Relaxed point defects in ClPS2Zn4 (I-42m)

Each is one defect in a periodic cell, named by the atoms that it adds and removes. Nearby atoms may have rearranged, and its site needn't be the most stable one. Unless it was free, the lattice is the bulk crystal's, which may come from another functional.

Zn in place of one S atom (Cl6P6S11Zn25, charge -1, atomic moments summing to 0.5 μB), relaxed in r2SCAN:
48
Lattice="2.7222 -8.1667 -5.5588 2.7222 8.1667 -5.5588 8.1667 -2.7222 5.5588" pbc="T T T"
S 8.307 -0.173 -8.256
S 5.432 -2.762 -8.242
Zn 4.912 0.963 -7.768
Zn 4.148 -4.243 -6.921
Zn 6.74 -1.28 -6.878
P 5.446 0.156 -5.661
Cl 8.136 -2.791 -5.509
P 5.452 5.407 -5.528
Cl 8.249 2.715 -5.432
Cl 2.671 2.766 -5.438
P 5.141 -5.556 -5.314
Zn 4.207 -1.025 -4.179
Zn 9.695 -1.207 -4.097
Zn 6.679 1.273 -4.116
Zn 4.171 4.173 -4.095
Zn 4.009 -7.271 -4.009
Zn 12.032 -4.33 -4.027
Zn 6.444 -4.273 -3.941
Zn 3.161 -5.19 -3.306
S 10.916 -2.699 -2.809
S 5.471 -2.48 -2.816
S 8.195 0.048 -2.792
S 10.861 2.727 -2.763
S 8.104 -5.386 -2.743
S 2.692 0.055 -2.746
S 5.364 2.696 -2.69
S 8.181 5.38 -2.735
Zn 3.922 -3.804 -1.588
Zn 9.391 -3.832 -1.465
Zn 1.539 -1.561 -1.491
Zn 6.986 -1.409 -1.458
Zn 9.358 -9.416 -1.431
Zn 6.943 -6.921 -1.422
Zn 9.427 1.468 -1.401
Zn 6.897 3.929 -1.417
Zn 3.796 1.562 -1.313
Cl 10.808 5.228 -0.196
Cl 10.893 -5.245 -0.137
P 8.193 -8.137 0.02
P 8.143 -2.658 0.027
P 8.115 2.663 0.018
Cl 5.376 0.036 0.059
Zn 9.42 -6.8 1.428
Zn 6.944 -3.96 1.455
Zn 4.017 -1.601 1.473
Zn 9.39 -1.413 1.464
Zn 6.857 1.502 1.502
S 8.106 0.016 2.82

Zn in place of one S atom (Cl6P6S11Zn25, charge -3, atomic moments summing to 0.5 μB), relaxed in r2SCAN:
48
Lattice="2.7222 -8.1667 -5.5588 2.7222 8.1667 -5.5588 8.1667 -2.7222 5.5588" pbc="T T T"
S 5.461 -2.694 -8.356
Zn 4.654 0.91 -7.895
Zn 4.903 3.199 -7.296
Zn 6.658 -1.073 -7.066
Zn 4.244 -4.177 -6.976
P 5.341 0.146 -5.676
Cl 8.129 -2.728 -5.612
P 5.192 -5.513 -5.398
Cl 8.315 2.685 -5.295
Zn 12.112 -4.234 -4.173
Zn 4.236 -1.11 -4.168
Zn 6.618 1.267 -4.166
Zn 4.243 4.23 -4.167
Zn 6.558 -4.264 -4.091
Zn 9.66 -1.237 -4.117
Zn 3.842 -6.121 -3.405
S 10.752 -2.841 -2.865
S 5.618 -2.502 -2.856
S 5.509 -8.152 -2.813
S 8.183 0.072 -2.821
S 8.1 -5.463 -2.744
S 2.708 -0.014 -2.746
S 5.36 2.708 -2.73
S 8.073 5.473 -2.731
Zn 4.39 -4.174 -1.804
Zn 6.992 -7.088 -1.459
Zn 1.532 -1.631 -1.471
Zn 9.407 1.564 -1.502
Zn 9.407 -9.478 -1.368
Zn 9.346 -3.962 -1.406
Zn 7.037 -1.373 -1.437
Zn 3.775 1.56 -1.359
Zn 6.873 3.942 -1.424
Cl 10.821 5.239 -0.22
Cl 10.903 -5.32 -0.102
P 2.888 -2.899 -0.14
P 8.147 -2.671 0.04
Cl 5.43 0.029 0.011
P 8.106 2.668 -0.006
P 8.243 -8.172 0.069
Cl 10.697 0.115 0.281
Zn 3.83 -1.546 1.442
Zn 6.87 -3.847 1.509
Zn 9.382 -1.467 1.523
Zn 6.898 1.485 1.507
Zn 9.452 -7.126 1.722
S 8.09 -5.34 2.742
S 8.117 0.007 2.844

Zn in place of one P atom (Cl6P5S12Zn25, charge +1), relaxed in r2SCAN:
48
Lattice="2.7222 -8.1667 -5.5588 2.7222 8.1667 -5.5588 8.1667 -2.7222 5.5588" pbc="T T T"
S 5.353 -2.778 -8.505
Zn 6.44 -1.016 -7.625
Zn 4.493 0.896 -7.643
Zn 4.161 -4.131 -6.993
P 5.461 -5.308 -5.57
Cl 8.023 -2.592 -5.624
Cl 2.985 -2.448 -5.56
Zn 5.359 -0.122 -5.61
Cl 2.731 2.599 -5.563
Cl 8.101 2.625 -5.56
P 5.423 5.387 -5.56
Cl 13.595 -2.723 -5.54
Zn 12.007 -4.29 -4.262
Zn 9.574 -1.264 -4.266
Zn 4.277 -6.605 -4.193
Zn 4.117 4.096 -4.239
Zn 6.758 -4.156 -4.121
Zn 4.328 -1.107 -3.62
Zn 6.287 0.808 -3.564
S 5.512 -8.094 -2.876
S 10.807 -2.775 -2.933
S 2.772 -5.408 -2.845
S 8.188 -5.41 -2.774
S 5.347 2.707 -2.793
S 8.145 5.428 -2.79
S 5.497 -2.791 -2.668
S 8.17 -0.126 -2.746
S 2.636 0.04 -2.659
S 10.853 2.677 -2.745
Zn 9.383 -9.396 -1.484
Zn 9.383 1.41 -1.454
Zn 6.879 3.947 -1.53
Zn 6.929 -6.833 -1.425
Zn 4.008 -4.035 -1.354
Zn 9.454 -3.968 -1.417
Zn 7.008 -1.601 -1.351
Zn 1.446 -1.547 -1.419
Zn 3.899 1.528 -1.382
P 8.047 2.64 -0.103
P 8.163 -8.142 -0.042
Cl 5.416 -0.034 -0.014
P 8.216 -2.815 0.091
Zn 3.95 -1.541 1.419
Zn 9.307 -6.985 1.516
Zn 6.884 -4.035 1.457
Zn 9.378 -1.447 1.471
Zn 6.894 1.471 1.459
S 8.154 0.032 2.797

Zn in place of one P atom (Cl6P5S12Zn25, charge +3), relaxed in r2SCAN:
48
Lattice="2.7222 -8.1667 -5.5588 2.7222 8.1667 -5.5588 8.1667 -2.7222 5.5588" pbc="T T T"
Cl 5.442 -0.001 -11.105
S 5.383 -2.747 -8.339
Zn 6.991 -1.576 -7.31
Zn 3.89 1.553 -7.32
Zn 4.215 -4.314 -7.036
P 5.44 -5.478 -5.561
Cl 8.109 -2.675 -5.572
Zn 5.438 0.006 -5.59
Cl 2.781 2.675 -5.586
Cl 2.784 -2.673 -5.545
Cl 8.114 2.676 -5.528
Zn 4.19 -6.724 -4.156
Zn 12.148 -4.191 -4.19
Zn 6.66 -4.305 -4.089
Zn 9.685 -1.221 -4.129
Zn 4.217 4.26 -4.147
Zn 3.878 -1.563 -3.815
Zn 7.005 1.575 -3.805
S 8.171 -5.461 -2.784
S 2.78 -5.429 -2.762
S 10.878 -2.774 -2.782
S 5.49 -2.733 -2.791
S 2.713 0.047 -2.801
S 8.16 -0.05 -2.782
S 5.382 2.739 -2.793
S 8.15 5.46 -2.761
S 5.448 -8.125 -2.749
Zn 9.405 -9.386 -1.468
Zn 9.331 -3.961 -1.466
Zn 9.398 1.518 -1.466
Zn 6.953 3.957 -1.463
Zn 7.005 -6.951 -1.447
Zn 3.958 -3.911 -1.411
Zn 1.46 -1.466 -1.439
Zn 6.88 -1.458 -1.38
Zn 3.976 1.447 -1.399
P 8.213 -8.165 0.015
P 2.73 -2.662 0
P 8.132 -2.741 -0.01
Cl 5.444 0.008 0.004
P 8.153 2.711 -0.009
Zn 9.325 -1.512 1.446
Zn 9.396 -6.913 1.468
Zn 6.953 -3.912 1.518
Zn 3.988 -1.471 1.452
Zn 6.95 1.49 1.462
S 8.178 -5.441 2.787
S 8.163 -0.01 2.758

Zn in place of one P atom (Cl6P5S12Zn25, charge -1), relaxed in r2SCAN:
48
Lattice="2.7222 -8.1667 -5.5588 2.7222 8.1667 -5.5588 8.1667 -2.7222 5.5588" pbc="T T T"
S 5.272 -2.825 -8.473
S 7.942 -0.041 -8.188
Zn 4.475 1.059 -7.522
Zn 4.158 -4.292 -7.027
Zn 5.813 -1.224 -6.979
P 5.441 -5.462 -5.551
P 10.84 0.02 -5.559
Cl 13.562 -2.712 -5.511
Zn 5.431 0.54 -5.461
Cl 2.729 2.745 -5.515
Cl 8.191 -2.737 -5.404
Zn 5.155 -1.693 -4.573
Zn 11.994 -4.209 -4.164
Zn 4.176 4.21 -4.183
Zn 4.233 -6.685 -4.083
Zn 6.77 -4.336 -4.086
Zn 9.586 -1.197 -4.124
Zn 6.565 1.298 -3.655
S 2.746 -5.264 -2.923
S 2.954 -0.034 -2.934
S 8.193 -5.572 -2.76
S 10.779 -2.726 -2.847
S 5.626 -2.841 -2.664
S 8.229 0.048 -2.661
S 8.111 5.485 -2.748
S 5.351 2.938 -2.609
Zn 1.686 -1.449 -1.633
Zn 6.826 -6.995 -1.464
Zn 3.884 1.473 -1.486
Zn 9.371 -9.4 -1.415
Zn 9.37 -4.016 -1.448
Zn 3.978 -3.941 -1.402
Zn 7.024 -1.472 -1.369
Zn 9.52 1.53 -1.388
Zn 6.894 4.073 -1.345
Cl 10.864 -5.486 -0.111
Cl 5.475 -5.373 0.018
P 2.711 -2.663 -0.008
P 8.226 -2.749 0.047
Cl 5.438 -0.031 0.033
P 8.115 2.688 -0.045
Zn 9.351 -6.831 1.367
Zn 6.975 1.407 1.444
Zn 6.893 -3.903 1.472
Zn 9.525 -1.564 1.477
Zn 3.789 -1.467 1.594
S 8.191 -5.372 2.781
S 8.167 -0.113 2.768

Zn in place of one P atom (Cl6P5S12Zn25, charge -3), relaxed in r2SCAN:
48
Lattice="2.7222 -8.1667 -5.5588 2.7222 8.1667 -5.5588 8.1667 -2.7222 5.5588" pbc="T T T"
S 5.407 -2.717 -8.405
Zn 4.181 -4.162 -7.108
Zn 6.855 -0.693 -6.678
Zn 4.754 1.412 -6.659
Zn 4.561 -0.88 -6.041
P 5.402 -5.347 -5.591
Cl 13.575 -2.703 -5.565
P 10.779 -0.089 -5.58
P 5.409 5.381 -5.559
Cl 8.23 -2.871 -5.477
Zn 6.124 0.65 -4.696
Zn 4.219 -6.624 -4.157
Zn 12.022 -4.291 -4.085
Zn 6.641 -4.143 -4.124
Zn 9.585 -1.317 -4.066
Zn 4.164 4.188 -4.052
Zn 4.53 -0.92 -3.699
S 5.516 -8.102 -2.92
S 2.755 -5.344 -2.882
S 8.139 -5.438 -2.837
S 10.887 -2.738 -2.834
S 8.155 -0.02 -2.804
S 5.437 2.713 -2.823
S 10.879 2.691 -2.786
S 8.155 5.414 -2.813
S 5.535 -2.758 -2.61
S 2.66 0.041 -2.598
Zn 9.354 -9.391 -1.488
Zn 6.95 -6.921 -1.493
Zn 9.43 -3.944 -1.536
Zn 9.356 1.403 -1.493
Zn 3.957 1.638 -1.468
Zn 6.864 3.894 -1.498
Zn 3.987 -3.98 -1.425
Zn 1.451 -1.522 -1.417
Zn 7.115 -1.507 -1.434
Cl 10.618 -5.689 -0.237
Cl 5.555 -5.399 -0.082
P 8.151 2.692 -0.069
P 8.265 -2.773 0.037
Cl 5.447 -0.019 0.004
Cl 10.756 0.071 0.126
Zn 9.308 -7.001 1.398
Zn 6.94 -3.988 1.414
Zn 3.949 -1.522 1.397
Zn 6.924 1.494 1.42
Zn 9.473 -1.508 1.468
S 8.126 -0.036 2.732

Zn in place of one P atom (Cl6P5S12Zn25, charge -2, atomic moments summing to 0.5 μB), relaxed in r2SCAN:
48
Lattice="2.7222 -8.1667 -5.5588 2.7222 8.1667 -5.5588 8.1667 -2.7222 5.5588" pbc="T T T"
S 5.362 -2.767 -8.398
S 8.053 -0.036 -8.287
Zn 4.383 1.036 -7.477
Zn 4.188 -4.238 -7.037
Zn 5.973 -1.048 -6.896
P 5.44 -5.436 -5.556
P 10.837 0.002 -5.569
Cl 13.584 -2.721 -5.538
Cl 8.177 -2.744 -5.433
Zn 5.122 0.594 -5.377
Zn 5.052 -1.591 -4.536
Zn 9.573 -1.227 -4.15
Zn 4.247 -6.673 -4.084
Zn 6.746 -4.298 -4.084
Zn 12.072 -4.275 -4.145
Zn 4.206 4.21 -4.112
Zn 6.616 1.169 -3.785
S 2.722 -5.306 -2.937
S 10.773 -2.778 -2.921
S 8.193 -5.543 -2.778
S 2.852 -0.027 -2.813
S 8.149 5.46 -2.777
S 5.595 -2.843 -2.653
S 8.248 -0.015 -2.651
S 5.43 2.888 -2.628
Zn 6.856 -6.989 -1.488
Zn 9.389 -3.996 -1.461
Zn 1.606 -1.452 -1.526
Zn 3.9 1.524 -1.501
Zn 9.373 -9.394 -1.445
Zn 3.952 -3.992 -1.425
Zn 7.013 -1.516 -1.365
Zn 9.485 1.497 -1.39
Zn 6.905 4.077 -1.351
Cl 10.798 -5.529 -0.167
Cl 5.523 -5.384 -0.023
P 2.723 -2.719 -0.002
Cl 5.458 -0.024 0.01
P 8.13 2.702 -0.044
P 8.252 -2.746 0.058
Cl 10.795 0.119 0.146
Zn 9.355 -6.847 1.357
Zn 6.977 1.435 1.442
Zn 6.935 -3.945 1.456
Zn 3.874 -1.465 1.505
Zn 9.521 -1.541 1.504
S 8.182 -5.415 2.794
S 8.165 -0.071 2.777

S in place of one P atom (Cl16P15S33Zn64, charge +1), relaxed in r2SCAN:
128
Lattice="10.889 10.889 0 -10.889 10.889 0 0 10.889 11.1175" pbc="T T T"
P 2.717 2.723 0.003
Cl -0.006 5.441 0
Cl 5.443 5.442 0
P 8.165 8.168 0.003
Cl -5.446 10.882 0
Cl 5.444 10.892 0.001
P 8.172 13.605 0.008
Cl 0.003 16.33 0
Cl 5.443 16.328 0.001
P 2.712 19.064 0.008
Cl -0.002 21.772 0.015
Zn -9.4 12.376 1.448
Zn 3.948 14.832 1.444
Zn -1.485 20.288 1.443
Zn -1.494 3.948 1.463
Zn -3.944 6.943 1.452
Zn 1.495 6.945 1.462
Zn -6.939 9.391 1.463
Zn -1.492 9.394 1.457
Zn 3.948 9.397 1.45
Zn -3.946 12.384 1.46
Zn 1.495 12.385 1.464
Zn 6.943 12.387 1.469
Zn -6.937 14.84 1.451
Zn -1.49 14.836 1.453
Zn -3.949 17.829 1.459
Zn 1.498 17.832 1.47
S -2.717 5.446 2.78
S -5.443 8.169 2.78
S 0 8.168 2.778
S 5.442 8.165 2.777
S -2.72 10.887 2.775
S 2.723 10.887 2.774
S -5.445 13.613 2.778
S -0.002 13.609 2.778
S 5.44 13.604 2.779
S -8.164 16.333 2.778
S -2.723 16.331 2.777
S 2.72 16.327 2.776
S -0.012 19.072 2.807
S -2.703 21.765 2.805
S 2.706 21.785 2.806
S 0.01 24.48 2.806
Zn -1.23 6.686 4.106
Zn -4.21 9.666 4.101
Zn 1.224 9.67 4.097
Zn -6.65 12.117 4.096
Zn -1.227 12.115 4.1
Zn 4.207 12.117 4.103
Zn -9.666 15.134 4.093
Zn -4.215 15.106 4.104
Zn 1.227 15.101 4.101
Zn 6.651 15.125 4.077
Zn -1.228 17.538 4.097
Zn 4.226 17.549 4.081
Zn -6.679 17.57 4.108
Zn 1.277 20.5 4.083
Zn -4.244 20.557 4.089
Zn -1.283 23.058 4.085
Cl 2.677 19.094 5.54
Cl -2.681 24.452 5.544
P -0.001 5.453 5.559
P -5.438 10.89 5.558
P -0.001 10.889 5.558
P 5.437 10.889 5.558
Cl -2.723 13.608 5.558
Cl 2.722 13.607 5.559
P -5.447 16.335 5.557
P -0.001 16.326 5.559
P 5.441 16.334 5.561
Cl -8.167 19.052 5.559
Cl -2.68 19.094 5.579
Cl 8.164 19.052 5.56
S -0.002 21.777 5.559
Cl 2.678 24.452 5.575
Zn -1.224 9.668 7.021
Zn -4.205 12.118 7.01
Zn 1.228 12.114 7.012
Zn -6.66 15.121 7.039
Zn -1.227 15.097 7.016
Zn 4.211 15.102 7.012
Zn -4.233 17.547 7.036
Zn 1.226 17.54 7.019
Zn -9.658 17.573 7.01
Zn 6.678 17.568 7.007
Zn -1.282 20.501 7.034
Zn -6.68 20.553 7.016
Zn 4.241 20.556 7.023
Zn -4.241 23.006 7.02
Zn 1.279 23.06 7.032
Zn -1.227 26.023 7.023
S 0.001 8.167 8.339
S 2.721 10.89 8.341
S -5.44 13.606 8.337
S 0.002 13.608 8.338
S 5.443 13.613 8.338
S -2.719 16.33 8.339
S 2.722 16.334 8.338
S 8.163 16.336 8.339
S -5.448 19.059 8.339
S 0.01 19.075 8.309
S 5.446 19.055 8.337
S -2.707 21.789 8.311
S 2.703 21.769 8.311
S 8.167 21.778 8.342
S -0.012 24.483 8.309
S 2.717 27.226 8.34
Zn -1.499 17.837 9.648
Zn -3.949 20.282 9.65
Zn 3.946 23.28 9.649
Zn -1.496 12.39 9.654
Zn -3.947 14.838 9.669
Zn 1.492 14.837 9.658
Zn -6.946 17.838 9.668
Zn 3.946 17.836 9.658
Zn -9.396 20.285 9.655
Zn 1.485 20.295 9.672
Zn 6.94 20.287 9.661
Zn -6.946 23.278 9.659
Zn -1.493 23.274 9.668
Zn -3.952 25.732 9.662
Zn 1.495 25.727 9.65
Zn -1.495 28.727 9.658
P -2.718 19.062 11.11
P 2.717 19.058 11.114
Cl -0.004 21.776 11.103
P -2.724 24.502 11.115
P 2.712 24.492 11.109

Cl in place of one S atom (Cl17P16S31Zn64, charge +1), relaxed in r2SCAN:
128
Lattice="10.889 10.889 0 -10.889 10.889 0 0 10.889 11.1175" pbc="T T T"
Cl 0.002 5.436 0.025
P -2.72 8.17 0
Cl 0.005 10.884 0.001
Cl 5.451 10.886 0.002
P -2.722 13.61 0
P 2.72 13.609 0
Cl -5.446 16.323 0.003
P 2.719 19.049 0
Cl 0.004 21.773 0.026
Zn -1.623 4.131 1.304
Zn -9.269 12.205 1.315
Zn -6.923 9.374 1.445
Zn 3.945 14.843 1.449
Zn -3.965 6.96 1.451
Zn 1.505 6.975 1.473
Zn -1.491 9.403 1.451
Zn 3.952 9.4 1.456
Zn -3.942 12.374 1.453
Zn 1.498 12.386 1.466
Zn 6.909 12.391 1.454
Zn -6.903 14.827 1.452
Zn -1.494 14.835 1.459
Zn -3.945 17.821 1.46
Zn 1.495 17.813 1.452
Zn -1.499 20.251 1.467
S -2.723 5.469 2.798
S -5.444 8.167 2.781
S 0.002 8.174 2.782
S 5.447 8.165 2.773
S -2.72 10.885 2.78
S 2.728 10.887 2.784
S 8.145 10.882 2.764
S -5.436 13.606 2.778
S 0.001 13.611 2.778
S 5.44 13.613 2.775
Cl 10.888 13.606 2.777
S -8.137 16.339 2.76
S -2.722 16.33 2.783
S 2.725 16.331 2.779
S 0 19.045 2.777
S 2.729 21.751 2.797
Zn -1.218 6.707 4.109
Zn -4.215 9.667 4.099
Zn 1.233 9.672 4.106
Zn -6.64 12.109 4.089
Zn -1.222 12.117 4.097
Zn 4.213 12.12 4.104
Zn -4.21 15.106 4.106
Zn 1.226 15.109 4.097
Zn 6.641 15.116 4.083
Zn -6.649 17.58 4.112
Zn -1.229 17.553 4.104
Zn 4.217 17.557 4.096
Zn -4.238 20.536 4.109
Zn 1.218 20.516 4.103
Zn -9.477 15.24 4.248
Zn -1.399 22.878 4.246
Cl -8.171 13.608 5.534
Cl 8.172 13.605 5.535
Cl -2.717 8.16 5.557
P -0.001 10.889 5.561
P 5.438 10.889 5.56
Cl -2.721 13.602 5.561
Cl 2.726 13.608 5.561
P -5.441 16.33 5.561
P 0 16.33 5.56
P 5.441 16.334 5.562
P 10.86 16.332 5.569
Cl -8.168 19.043 5.564
Cl 2.721 19.05 5.555
Cl -2.715 19.058 5.562
P 0.033 21.776 5.569
P 5.445 21.772 5.564
Zn -1.221 9.66 7.017
Zn -4.213 12.119 7.01
Zn 1.237 12.115 7.006
Zn -6.654 15.118 7.036
Zn -1.232 15.104 7.011
Zn 4.216 15.101 7.017
Zn -9.664 17.561 7.023
Zn -4.215 17.562 7.016
Zn 1.224 17.56 7.012
Zn 6.674 17.56 7.014
Zn -6.669 20.549 7.025
Zn 4.217 20.547 7.021
Zn -1.22 20.553 7.027
Zn -4.235 22.989 7.034
Zn 1.224 23.012 7.048
Zn -1.222 25.992 7.049
S -2.719 10.887 8.333
S 2.724 10.892 8.341
S -5.441 13.609 8.337
S 0.004 13.608 8.33
S -8.168 16.334 8.334
S -2.723 16.328 8.339
S 2.72 16.334 8.336
S 8.166 16.333 8.339
S -5.441 19.053 8.34
S 0.002 19.056 8.34
S 5.447 19.052 8.339
S -2.719 21.777 8.336
S 2.726 21.78 8.339
S -5.443 24.498 8.341
S 0.002 24.501 8.348
S 0.002 29.94 8.34
Zn -1.489 12.388 9.623
Zn 1.494 14.833 9.63
Zn -1.512 17.849 9.637
Zn -9.377 20.265 9.639
Zn -3.947 14.83 9.651
Zn -6.938 17.831 9.657
Zn 3.949 17.831 9.657
Zn -3.948 20.282 9.656
Zn 1.494 20.289 9.662
Zn 6.942 20.282 9.653
Zn -6.94 23.281 9.653
Zn -1.495 23.27 9.667
Zn 3.95 23.28 9.661
Zn -3.946 25.725 9.66
Zn 1.5 25.736 9.667
Zn -1.492 28.717 9.663
P 2.721 13.639 11.111
Cl -5.433 16.323 11.116
P 2.728 19.061 11.115
P 8.161 19.052 11.115
Cl -5.451 21.775 11.114
P 8.168 24.465 11.106
Cl -0.001 27.216 11.116

S in place of one Cl atom (Cl15P16S33Zn64, charge -1), relaxed in r2SCAN:
128
Lattice="10.889 10.889 0 -10.889 10.889 0 0 10.889 11.1175" pbc="T T T"
S 0.002 -0.001 -0.001
Cl 0.001 5.45 0.002
P -2.724 8.165 -0.001
P 2.72 8.166 0.002
Cl -5.431 10.883 0.001
Cl 0.002 10.882 0.001
Cl 5.435 10.882 0.001
P -8.168 13.61 0.021
P -2.724 13.611 0.002
P 2.72 13.609 0
Cl 0.002 16.317 -0.001
Cl 5.445 16.325 0.005
P -2.721 19.054 0.021
Zn -9.513 12.263 1.298
Zn -1.372 20.403 1.294
Zn -1.503 3.924 1.46
Zn -3.95 6.932 1.457
Zn 1.494 6.939 1.462
Zn -6.961 9.384 1.462
Zn -1.498 9.389 1.459
Zn 3.95 9.396 1.456
Zn -3.948 12.381 1.462
Zn 1.5 12.387 1.467
Zn 6.967 12.391 1.464
Zn -6.947 14.832 1.467
Zn -1.491 14.839 1.456
Zn 3.953 14.838 1.454
Zn -3.94 17.835 1.471
Zn 1.51 17.852 1.463
S 0.011 2.715 2.76
S 2.72 5.449 2.787
S -5.439 8.163 2.777
S -0.001 8.17 2.784
S 5.441 8.172 2.782
S -8.169 10.898 2.761
S -2.716 10.885 2.786
S 2.722 10.889 2.787
S -5.439 13.607 2.783
S 0.002 13.61 2.784
S 5.445 13.613 2.778
S -2.716 16.325 2.786
S 2.727 16.329 2.78
S 8.167 16.332 2.781
S -0.012 19.057 2.757
S -2.715 21.761 2.761
Zn -1.229 6.669 4.102
Zn -4.222 9.661 4.103
Zn 1.224 9.67 4.114
Zn -6.681 12.097 4.081
Zn -1.218 12.112 4.113
Zn 4.224 12.123 4.104
Zn -9.685 15.097 4.08
Zn -4.215 15.106 4.102
Zn 1.23 15.114 4.105
Zn 6.669 15.111 4.099
Zn -6.671 17.566 4.102
Zn -1.206 17.572 4.084
Zn 4.222 17.558 4.095
Zn -4.207 20.575 4.085
Zn 1.222 20.553 4.058
Zn -1.223 22.997 4.065
P 0.002 21.773 5.541
P -5.446 10.893 5.559
P 0.001 10.89 5.578
Cl -2.72 13.604 5.56
Cl 2.726 13.609 5.562
P -10.886 16.333 5.559
P -5.446 16.331 5.558
P -0.007 16.331 5.561
P 5.443 16.333 5.56
Cl -8.165 19.049 5.562
Cl -2.721 19.049 5.559
Cl 2.727 19.045 5.559
Cl 8.164 19.047 5.559
P -5.447 21.773 5.561
Cl -2.723 24.495 5.559
Cl 2.722 24.492 5.556
Zn -4.206 12.098 7.029
Zn -6.674 15.097 7.013
Zn -1.207 15.093 7.037
Zn 4.221 15.109 7.024
Zn -9.681 17.573 7.032
Zn -4.215 17.563 7.011
Zn 1.232 17.555 7.01
Zn 6.671 17.559 7.017
Zn 4.223 20.544 7.015
Zn -6.683 20.571 7.038
Zn -1.22 20.553 7.006
Zn -4.22 23.009 7.011
Zn 1.225 22.998 7.001
Zn -1.23 25.998 7.016
Zn -1.225 9.669 7.055
Zn 1.222 12.118 7.056
S -2.718 16.34 8.33
S 2.724 16.335 8.338
S 8.165 16.331 8.337
S -5.438 19.057 8.334
S 0.004 19.055 8.334
S 5.445 19.051 8.341
S -2.718 21.779 8.331
S 2.721 21.774 8.332
S -5.441 24.501 8.341
S 0 24.494 8.334
S 5.44 24.493 8.335
S 2.719 27.214 8.33
S -0.014 13.606 8.363
S -10.877 19.062 8.358
S -8.175 21.766 8.357
S 8.169 21.789 8.356
Zn -3.941 14.833 9.646
Zn -6.95 17.837 9.646
Zn 1.506 14.816 9.655
Zn -1.495 17.831 9.658
Zn 3.949 17.83 9.66
Zn -3.947 20.284 9.655
Zn 1.5 20.279 9.653
Zn 6.968 20.273 9.656
Zn -6.968 23.286 9.651
Zn -1.501 23.28 9.655
Zn 3.948 23.274 9.659
Zn -3.95 25.733 9.661
Zn 1.495 25.727 9.656
Zn -1.505 28.745 9.652
Zn -1.379 12.262 9.824
Zn -9.513 20.405 9.821
P -2.725 13.611 11.098
Cl 5.444 16.328 11.115
P -8.166 19.056 11.098
